Trigonal Ba2CN2H2 from first principles

This crystal was built from Sr2CN2F2 (P-3m1; itself a constructed crystal) by replacing F by H, then replacing Sr by Ba.

Structure relaxed by HSE06 in the program VASP. Also run on that structure: RPA@r2SCAN (VASP). Relaxed separately: r2SCAN (VASP).

Computing times, on virtual CPUs of a shared Intel Xeon server
Method | k-points | One run
HSE06 (VASP) | 4×4×2 | 7.6 min on 1 CPU
r2SCAN (VASP) | 7×7×3 | 1.9 min on 1 CPU
rMGGAC (VASP) | 7×7×3 | 16 min on 1 CPU
B1WC (VASP) | 4×4×2 | 3.5 min on 2 CPUs
RPA@r2SCAN (VASP) | n/a | 52 min on 16 CPUs
HSE06+BSE (VASP) | 8×8×3 | 15 min on 16 CPUs
One run is the wall time to compute the 7-atom cell from scratch, at fixed geometry with those k-points, plus any analysis of its bands, orbitals and charges, which differs between methods. Semilocal runs correct the energies, forces and stresses of HSE06 (VASP) and B1WC (VASP) for a coarse k-mesh, and a single run's time leaves them out. The time of a method with +BSE in its name includes its semilocal bands and screening, but not the run whose gap it borrows. The RPA's time for a cell covers about twenty starts of its program, on the primitive cell and several k-meshes, which count as one run.

The formation energy's elemental references include diamond-cubic C. The RPA's numerical error is about 5 meV per atom in a crystal with a clear gap and 15 in one without, or at times three times that, so it doesn't resolve smaller differences. The HSE06 k-mesh is coarse, which can put its gap about 0.05 eV off.

The crystal is trigonal (P-3m1). Its primitive cell in extended XYZ format, in Å:
7
Lattice="4.3822 0 0 -2.1911 3.7951 0 0 0 8.6245" pbc="T T T"
C 0 0 0
N 0 0 1.23
N 0 0 7.394
H 0 2.53 5.14
H 2.191 1.265 3.485
Ba 0 2.53 2.479
Ba 2.191 1.265 6.146

Ba has 4 H at 2.66 to 2.72 and 3 N at 2.82 Å.

Band gap (eV): HSE06 gives 3.99, r2SCAN gives 3.23
Formation energy (eV/atom): HSE06 gives −0.745, r2SCAN gives −0.825, RPA@r2SCAN gives −0.719
Volume per atom (Å³): HSE06 gives 20.49, r2SCAN gives 20.56
Bulk modulus (GPa): HSE06 gives 40
Harmonic-mean electron mass (m_e): HSE06 gives 0.950, r2SCAN gives 1.014
Harmonic-mean hole mass (m_e): HSE06 gives 1.33, r2SCAN gives 1.42

In HSE06 the gap is indirect; the conduction edge is mainly Ba d. GLLB-SC in the program GPAW has no result, as it didn't converge within the allowed steps. Excitons were added by the Bethe-Salpeter equation (HSE06+BSE, in VASP), on PBEsol bands moved rigidly to the gap of HSE06. In tests, such excitons' binding energies lay up to 35% above those of published calculations. The ions are held still. In a polar crystal their screening weakens the real binding, at times severalfold if it is well under 1 eV. The equation's k-mesh and limited bands can put its refractive index 5% off, or 10% near the absorption edge. HSE06's gap is often 1 to 3 eV too narrow in a wide-gap crystal, and about 1 eV in a thin film, which puts the excitons too low by as much, and an index up to 15% too high. In HSE06+BSE, the lowest direct exciton's binding energy is 0.89 eV, the lowest bright exciton's energy is 3.44 eV and the mean refractive index at 589 nm is 2.08. The binding energy counts from the smallest direct gap, and that exciton is dark or weak.

At 0 K, PBEsol in the program GPAW finds no imaginary vibration at the zone centre, though r2SCAN finds almost no stiffness against one strain.